Relaxed structures: amorphous Si79Sr16Mg5 oxynitride with 54% N

A learned potential made each cell by melting and quenching, and DFT then relaxed it at 0 K.

A cell of the glass, with its volume free (Mg2N32O27Si33Sr7), relaxed in r2SCAN+rVV10:
101
Lattice="11.106 0 0 0 11.106 0 0 0 11.106" pbc="T T T"
Si 5.412 0.009 0.038
N 0.083 7.364 0.166
O 2.81 6.968 0.263
Si 1.307 6.191 0.359
N 3.838 0.514 0.536
O 5.332 9.515 0.489
N 9.901 9.402 0.561
Sr 7.636 6.264 0.749
Sr 2.534 9.52 0.666
Si 4.281 6.352 0.772
N 0.621 0.424 0.853
N 6.786 0.741 1.006
Si 6.361 2.474 0.963
Si 0.562 2.109 1.052
N 6.939 3.989 1.609
Si 10.45 8.08 1.587
Si 10.593 10.546 1.563
O 10.433 2.856 1.652
N 3.974 4.964 1.723
Si 3.602 1.551 1.789
N 1.188 5.432 1.848
O 4.913 7.489 1.837
N 2.081 2.64 1.856
Si 5.551 8.989 2.029
N 4.983 2.479 2.108
Si 2.435 4.415 2.237
Si 5.397 4.123 2.348
Si 7.596 11.024 2.34
O 9.301 0.027 2.385
N 9.303 7.203 2.369
N 0.387 9.213 2.538
N 7.191 9.263 2.451
Sr 10.034 4.708 2.996
O 4.537 9.865 2.998
N 3.085 0.962 3.409
O 7.039 6.801 3.448
Si 8.18 8.045 3.382
Si 1.994 2.265 3.666
O 7.308 0.594 3.774
N 2.647 3.879 3.924
N 5.475 4.643 3.975
Si 1.051 8.678 4.024
O 0.482 1.937 4.206
Si 3.607 10.624 4.155
Si 6.72 5.686 4.605
N 2.439 9.41 4.579
Si 3.958 4.571 4.759
N 8.82 8.636 4.799
O 8.101 4.835 4.869
N 0.399 7.522 4.938
Sr 9.398 11.011 4.898
Sr 5.765 1.705 5.087
O 3.511 6.05 5.337
N 10.616 4.197 5.441
Si 11.074 2.619 5.713
Si 10.037 7.918 5.753
N 4.131 10.872 5.77
O 4.311 3.638 6.019
N 6.16 6.405 6.001
Si 9.276 4.994 6.083
Si 4.659 7 6.068
Si 3.211 9.479 6.215
O 1.574 2.477 6.269
N 9.951 1.697 6.526
Sr 1.223 5.715 6.567
N 9.543 6.55 6.6
N 4.114 8.257 6.862
N 10.577 9.248 6.928
O 8.551 4.315 7.405
O 2.106 9.866 7.364
O 8.307 10.803 7.357
Si 4.618 3.474 7.609
N 5.433 2.041 7.665
Si 9.091 1.144 7.821
Si 1.906 2.542 7.854
Si 0.906 8.88 7.893
Mg 4.172 0.391 7.984
Sr 7.521 6.955 8.017
O 1.243 7.375 8.131
Si 9.457 9.832 8.108
O 3.104 3.577 8.201
O 0.615 3.477 8.265
O 5.369 4.698 8.356
O 2.194 1.135 8.558
O 10.086 0.203 8.824
N 8.041 2.115 8.803
Si 8.503 3.772 8.916
Si 6.299 1.71 9.108
N 9.164 8.573 9.182
N 5.693 0.181 9.5
O 0.663 9.489 9.521
O 7.518 4.873 9.673
Mg 0.716 0.505 9.781
Si 0.301 3.881 9.793
O 9.819 4.107 9.827
Si 5.87 4.58 9.937
O 1.194 5.13 10.221
Si 10.455 8.627 10.262
N 5.917 2.886 10.396
O 0.747 2.514 10.547
N 5.411 5.966 10.729

A cell of the glass, with its volume free (Mg2N32O27Si33Sr7), relaxed in r2SCAN+rVV10:
101
Lattice="11.0183 0 0 0 11.0183 0 0 0 11.0183" pbc="T T T"
N 3.773 7.411 0.174
O 9.253 7.748 0.249
Si 6.058 0.003 0.345
Si 3.117 5.862 0.251
O 5.196 9.671 0.298
Si 5.347 8.05 0.49
O 7.624 10.45 0.472
N 7.666 2.762 0.562
Si 9.12 0.128 0.827
Si 8.691 4.206 0.807
N 7.701 5.562 0.838
Si 2.426 8.495 0.852
N 0.985 7.742 1.13
O 10.096 9.826 1.283
Si 10.436 8.104 1.435
Si 3.914 3.848 1.518
N 3.001 2.486 1.747
O 5.917 0.806 1.801
Si 6.611 2.299 1.848
N 3.126 5.351 1.905
N 5.812 7.751 2.103
N 5.47 3.57 2.201
N 9.418 3.864 2.31
O 3.233 8.891 2.317
N 9.044 0.832 2.356
O 0.969 1.129 2.434
Mg 6.674 5.971 2.579
Si 1.682 2.523 2.794
Mg 10.74 10.875 2.943
N 0.995 4.128 3.026
N 9.842 7.688 2.978
Si 8.985 2.327 3.075
Si 4.53 8.228 3.089
Si 2.173 5.364 3.309
Sr 7.901 9.364 3.255
Sr 3.234 0.162 3.519
N 7.322 2.527 3.467
Si 10.427 4.268 3.64
O 1.361 6.682 3.73
Si 5.966 3.518 3.882
O 5.01 9.569 3.982
Si 10.818 6.999 4.165
O 4.193 7.112 4.208
N 10.027 2.707 4.438
N 6.131 5.082 4.448
N 1.953 2.216 4.586
N 3.23 4.811 4.631
N 10.424 10.385 4.823
N 10.196 5.512 4.853
O 5.248 2.484 4.974
O 6.75 7.997 5.002
Si 4.659 5.764 5.062
Si 0.408 2.397 5.405
Si 5.695 9.119 5.419
N 2.145 9.725 5.406
Si 2.476 3.609 5.556
O 0.006 7.83 5.563
Si 0.56 9.351 5.667
O 6.65 10.436 5.765
O 4.023 0.473 6.056
Sr 7.98 2.638 6.233
N 0.91 3.867 6.165
Si 10.216 0.054 6.333
Si 4.554 1.951 6.346
O 10.97 1.455 6.634
Si 10.698 4.969 6.582
Sr 7.772 6.584 6.597
N 4.839 6.082 6.726
N 4.529 8.93 6.654
Si 3.172 10.153 6.658
O 3.44 3.04 6.767
O 8.711 0.375 6.877
Si 7.564 10.221 7.098
Si 4.054 7.424 7.249
O 10.946 9.887 7.195
N 9.238 4.392 7.271
O 8.199 8.821 7.4
O 5.675 2.003 7.535
N 0.127 5.771 8.116
N 2.637 10.442 8.202
N 2.805 7.529 8.329
O 6.777 10.755 8.403
Si 9.571 5.056 8.835
Si 6.325 1.218 8.854
O 7.659 2.241 8.922
Si 1.367 6.673 8.914
N 8.378 6.213 9.177
Si 2.227 9.146 9.174
O 0.766 8.19 9.257
Sr 9.699 9.329 9.297
Sr 6.288 4.439 9.791
Si 8.756 2.282 10.217
N 9.448 3.898 10.217
O 1.892 5.739 10.182
Sr 2.78 1.024 10.323
N 5.475 1.152 10.254
N 9.606 0.868 10.424
O 6.542 7.533 10.508
Si 8.026 6.785 10.72
N 2.385 9.735 10.75
O 4.13 4.489 10.941

A cell of the glass, with its volume free (Mg2N32O28Si34Sr6), relaxed in r2SCAN+rVV10:
102
Lattice="10.909 0 0 0 10.909 0 0 0 10.909" pbc="T T T"
O 2.645 3.163 0.008
O 4.37 5.364 0.026
O 3.546 0.814 0.136
N 5.548 2.594 0.061
Si 0.998 8.814 0.564
O 5.166 9.008 0.661
Si 8.951 1.761 0.8
N 1.07 10.582 0.989
Si 10.107 4.316 1.18
O 8.818 8.099 1.23
Si 3.597 8.577 1.25
Si 2.544 0.36 1.441
Sr 5.89 0.392 1.445
Si 2.184 3.39 1.571
Si 4.162 5.629 1.592
O 8.296 0.551 1.681
O 0.773 4.083 1.654
N 9.17 3.059 1.795
O 9.669 5.694 1.932
N 0.522 7.98 1.886
O 5.715 5.569 2.092
O 3.297 4.394 2.206
N 3.524 7.103 2.214
Si 10.004 7.244 2.171
N 2.237 1.837 2.334
N 3.473 10.03 2.302
Sr 9.923 10.092 2.997
Sr 7.737 2.937 3.722
Si 5.961 5.681 3.674
N 9.703 7.556 3.844
Si 1.995 1.813 4.047
Si 3.374 7.04 3.98
Si 3.568 9.883 4.047
O 5.546 1.259 4.065
O 5.207 4.318 4.21
N 7.495 5.478 4.183
O 5.046 6.926 4.288
O 0.457 2.169 4.511
N 2.912 0.445 4.609
Si 8.315 6.853 4.552
O 7.307 8.145 4.635
N 2.752 8.492 4.59
N 3.114 2.839 4.848
N 5.174 9.712 4.793
N 2.803 5.682 4.926
O 7.803 0.413 5.128
Si 4.185 1.529 5.057
Si 3.82 4.328 5.071
Si 6.147 0.142 5.401
Si 10.29 7.843 5.548
Si 6.073 8.481 5.628
O 9.066 3.671 5.708
N 9.89 9.495 5.814
Si 10.702 2.936 5.87
N 0.314 4.611 6
N 9.088 6.639 6.097
N 0.881 7.275 6.166
Si 1.641 5.668 6.318
Si 2.162 8.447 6.275
Si 8.502 10.268 6.33
N 5.132 1.165 6.427
O 4.565 4.138 6.532
Si 9.681 5.099 6.472
O 5.838 7.248 6.696
N 6.834 9.688 6.723
O 1.71 9.89 6.797
Sr 6.82 4.906 6.875
N 10.6 1.971 7.18
N 3.275 7.823 7.316
Mg 0.153 10.891 7.359
N 2.296 4.905 7.696
N 8.647 0.005 7.916
Si 4.655 7.233 7.879
Si 5.435 1.737 7.999
Si 3.82 4.356 7.996
O 9.121 4.856 8.018
Mg 8.789 1.981 8.184
N 6.773 2.713 8.219
Si 7.185 10.241 8.455
N 4.958 5.643 8.557
N 4.001 2.631 8.68
O 5.806 0.259 8.816
Sr 3.143 9.976 8.816
Sr 0.886 3.19 9.041
O 5.156 8.381 8.988
O 1.054 0.37 9.152
Si 8.904 5.306 9.655
O 8.974 6.957 9.712
Si 6.826 3.02 9.936
N 7.495 9.276 9.911
N 7.239 4.701 10.001
Si 5.77 5.589 10.097
O 8.069 2.03 10.314
Si 6.063 8.436 10.333
Si 4.003 2.347 10.417
N 10.096 4.471 10.416
N 10.483 9.268 10.358
Si 0.187 10.898 10.445
Si 8.993 8.409 10.504
O 6.398 6.939 10.707
O 10.257 1.319 10.801
N 2.56 8.573 10.861

A cell of the glass, with its volume free (Mg2N32O27Si33Sr7), relaxed in r2SCAN+rVV10:
101
Lattice="10.8151 0 0 0 10.8151 0 0 0 10.8151" pbc="T T T"
O 3.15 8.622 0.407
Si 1.508 8.819 0.4
N 5.904 9.237 0.494
N 7.622 0.6 0.643
O 3.877 2.261 0.726
Sr 9.5 9.525 0.68
N 0.684 2.049 0.876
Si 6.41 7.649 0.927
Si 7.954 2.268 1.008
N 0.563 7.572 1.002
N 1.268 10.382 1.096
Si 4.394 9.047 1.401
N 6.5 2.749 1.826
O 2.571 5.904 1.754
N 4.936 7.353 1.772
O 7.839 7.758 1.769
Si 4.782 2.911 1.877
Si 0.603 0.824 2.109
N 4.979 4.622 2.11
N 10.755 5.109 2.141
Si 0.973 6.457 2.191
O 8.923 2.88 2.272
N 4.166 10.34 2.403
Si 4.06 6.027 2.532
N 9.947 0.319 2.693
Si 6.577 4.23 2.784
N 7.913 5.3 2.837
Si 9.474 4.323 2.908
Sr 6.675 0.098 2.97
O 1.807 1.235 3.164
O 4.187 2.136 3.219
Si 3.368 0.672 3.306
Si 7.938 6.982 3.284
N 1.181 7.189 3.751
Sr 1.711 3.873 4.118
N 3.772 6.001 4.152
Si 9.927 0.022 4.313
O 6.325 3.715 4.322
N 9.269 7.601 4.285
N 6.766 7.686 4.317
N 9.859 4.026 4.531
O 8.437 10.095 4.602
Si 0.059 8.065 4.717
N 0.468 9.798 4.724
Si 2.476 6.811 4.843
N 3.286 0.214 4.964
Si 7.994 8.56 5.096
O 9.851 1.349 5.275
Si 2.037 9.873 5.415
O 5.823 1.202 5.505
N 2.909 8.35 5.478
Si 9.402 2.864 5.618
Si 6.238 2.836 5.694
N 1.792 5.715 5.915
Sr 5.462 6.025 5.964
Si 4.516 0.413 6.151
O 7.821 2.955 6.185
O 0.069 7.814 6.326
Sr 9.714 5.848 6.509
N 5.182 3.575 6.676
N 7.753 8.692 6.761
N 4.956 9.693 6.937
O 10.199 3.48 6.995
Si 3.454 8.785 7.056
N 2.173 9.941 7.176
O 3.699 1.281 7.314
N 0.742 1.276 7.546
N 2.185 3.588 7.465
Si 2.133 5.364 7.468
Si 3.927 3.6 7.736
Si 6.323 9.021 7.692
Si 0.7 2.939 7.848
Si 2.272 0.627 7.934
O 9.961 9.813 7.928
O 8.793 1.439 7.977
O 3.766 5.29 7.969
Mg 1.007 8.161 8.055
Si 10.093 0.599 8.248
O 6.056 7.418 8.213
O 3.237 7.759 8.216
Si 8.623 8.962 8.241
O 7.666 5.184 8.351
Mg 8.113 3.186 8.476
O 1.13 6.052 8.562
N 7.221 9.832 8.941
Si 7.356 6.628 9.022
N 8.822 7.513 9.088
O 4.317 3.06 9.226
O 0.262 3.372 9.379
N 2.577 0.896 9.606
O 1.006 9.1 9.72
O 5.313 0.69 9.892
N 10.456 0.74 9.9
Si 4.048 1.679 10.037
Sr 3.792 6.44 10.112
Sr 10.266 5.685 10.405
Si 6.589 10.591 10.399
Si 10.286 2.387 10.495
N 8.737 3.078 10.524
O 6.628 6.541 10.534
Si 1.21 0.681 10.624

A cell of the glass, with its volume free (Mg2N32O27Si33Sr7), relaxed in r2SCAN+rVV10:
101
Lattice="11.0069 0 0 0 11.0069 0 0 0 11.0069" pbc="T T T"
Si 10.248 2.759 0.013
Si 0.186 5.56 0.016
O 3.065 4.64 0.13
Si 8.807 7.343 0.186
N 8.167 0.057 0.356
Si 6.516 0.457 0.518
O 0.06 4.084 0.659
N 2.798 0.794 0.836
Si 5.793 3.344 0.944
N 0.861 6.82 0.905
O 6.591 1.939 1.149
Si 1.668 10.622 1.13
N 10.902 10.567 1.123
N 6.703 4.713 1.264
Si 9.436 0.524 1.477
N 9.803 2.118 1.456
Si 6.891 6.353 1.527
O 5.767 10.484 1.6
Si 3.022 4.071 1.689
N 4.394 3.102 1.882
N 8.515 6.952 1.948
O 3.192 7.746 1.855
Si 3.34 1.735 2.088
O 5.76 7.323 2.197
O 2.061 2.82 2.345
Si 1.852 6.807 2.262
N 2.581 5.304 2.69
Si 10.847 10.061 2.785
Si 4.426 7.819 2.94
N 1.591 10.271 2.913
Si 5.311 10.741 3.123
N 9.358 10.936 3.126
Sr 10.832 3.459 3.28
N 10.527 8.515 3.272
N 3.959 0.807 3.424
Si 8.973 7.735 3.47
N 4.375 9.377 3.704
Si 2.947 10.472 3.904
O 6.641 0.152 3.961
N 1.626 7.036 3.995
O 4.242 6.781 4.193
N 7.837 8.7 4.238
Si 2.864 5.811 4.337
Si 8.137 10.355 4.255
Si 0.275 7.796 4.628
N 9.845 6.787 4.775
O 9.149 4.134 5.412
O 2.49 10.787 5.454
N 3.004 4.793 5.599
O 0.488 3.14 5.677
O 8.419 10.858 5.774
Si 9.225 5.716 5.899
N 0.664 8.781 6.039
Sr 5.111 8.118 6.148
O 7.721 6.251 6.229
Sr 6.362 1.057 6.319
Sr 2.639 2.559 6.524
Si 10.293 3.635 6.578
Si 1.399 10.323 6.626
O 5.266 5.618 6.836
Sr 9.007 8.947 7.03
Si 3.547 5.441 7.074
N 10.272 5.34 7.246
N 2.97 7.046 7.299
N 0.825 0.658 7.44
Si 1.594 7.983 7.418
Si 6.77 5.681 7.461
O 5.423 10.081 7.519
N 9.669 2.526 7.701
O 2.261 9.498 7.794
O 4.442 1.689 8.03
O 6.649 7.169 8.246
N 3.357 4.36 8.342
Si 10.588 1.224 8.416
N 7.541 4.582 8.401
N 7.116 1.846 8.473
Si 8.236 3.04 8.572
N 0.375 7.702 8.591
Si 10.732 6.14 8.715
O 9.697 10.921 8.948
O 7.473 9.721 9.037
Si 5.863 10.01 9.05
Si 5.597 1.917 9.159
Sr 2.815 0.397 9.421
O 0.882 5.285 9.54
Si 5.982 7.2 9.735
Si 4.105 4.451 9.796
O 5.179 8.639 9.784
O 0.119 1.899 9.878
O 4.872 6.013 9.922
Si 8.704 10.158 10.039
N 5.556 0.356 10.083
O 8.922 3.256 10.14
Sr 2.838 7.331 10.162
N 5.249 3.248 10.254
N 9.695 6.086 10.3
Mg 7.848 4.895 10.427
Mg 0.255 8.683 10.64
N 9.345 8.738 10.556
N 7.149 6.94 10.888
O 1.959 9.522 10.928

A cell of the glass, with its volume free (Mg3N32O27Si33Sr6), relaxed in r2SCAN+rVV10:
101
Lattice="10.9947 0 0 0 10.9947 0 0 0 10.9947" pbc="T T T"
O 4.369 1.276 0.084
Si 3.143 2.494 0.055
Si 6.411 8.318 0.104
N 1.607 2.003 0.305
N 8.332 3.536 0.343
Si 9.352 7.231 0.407
N 10.631 8.558 0.529
O 3.393 3.826 0.876
Si 1.505 0.498 0.971
O 4.222 6.244 0.993
Si 9.852 10.215 1.14
Sr 6.89 0.92 1.395
Mg 1.361 7.297 1.385
O 6.181 8.022 1.675
N 0.032 0.345 1.755
Si 3.514 5.077 1.884
N 9.148 6.573 1.927
Sr 7.076 5.128 2.026
O 2.554 0.351 2.216
N 2.025 5.631 2.411
O 4.469 9.839 2.482
N 9.137 10.308 2.732
Sr 0.71 2.977 2.764
O 4.686 4.497 2.863
N 4.928 1.641 2.984
Si 5.645 8.87 2.983
Si 3.914 0.295 3.137
Si 10.512 0.141 3.409
Si 9.554 6.969 3.495
O 6.724 9.988 3.453
N 0.302 7.297 3.684
Si 4.44 3.053 3.755
Si 1.367 5.891 3.949
Si 8.234 9.691 3.99
O 0.569 10.051 4.016
O 8.593 8.141 4.065
O 2.864 3.062 4.158
O 5.544 7.805 4.165
N 10.119 1.371 4.469
N 0.462 4.627 4.63
O 9.146 5.837 4.628
Si 0.823 8.612 4.68
O 3.603 10.967 4.713
O 5.394 3.601 4.978
N 2.47 8.46 4.996
O 2.522 5.968 5.156
N 8.432 10.388 5.56
Mg 2.132 3.995 5.684
Si 10.231 5.156 5.661
Si 3.138 9.847 5.814
Si 9.328 0.917 5.924
Si 5.64 7.796 5.853
Si 3.21 7.24 6.103
Si 5.426 4.674 6.201
N 4.854 6.3 6.208
N 0.012 8.642 6.189
O 9.547 3.9 6.382
N 7.162 7.987 6.507
N 4.387 8.79 6.481
O 7.004 4.584 6.642
N 8.161 1.842 6.813
Si 7.899 9.398 6.823
O 10.5 0.32 7.065
N 2.136 10.465 7.074
Si 8.193 3.486 7.161
N 10.685 5.996 7.178
Si 0.513 9.991 7.192
O 4.496 3.91 7.301
Si 0.472 7.54 7.439
N 2.229 7.273 7.588
N 1.828 4.069 7.667
Mg 7.003 0.866 8.083
N 7.892 10.025 8.343
O 5.079 0.547 8.432
Si 3.337 4.153 8.417
Si 0.456 4.825 8.365
Sr 7.613 6.467 8.465
N 0.208 8.902 8.622
Sr 0.957 1.703 8.789
N 8.13 4.031 8.81
Sr 3.868 9.492 8.871
Si 2.324 6.753 9.248
N 10.718 3.69 9.343
N 3.575 2.776 9.395
N 3.59 5.606 9.355
O 0.898 6.005 9.437
Si 4.848 1.668 9.53
O 6.411 2.194 9.736
Si 8.024 9.779 9.992
Si 7.102 3.674 10.143
Si 9.364 4.223 10.114
O 5.383 7.502 10.113
Si 0.828 8.936 10.235
O 9.427 5.939 10.346
N 6.096 4.929 10.543
Si 4.811 5.938 10.482
N 2.203 7.938 10.472
N 8.034 8.095 10.606
O 6.355 9.899 10.643
O 1.42 10.453 10.638
N 8.903 10.818 10.915
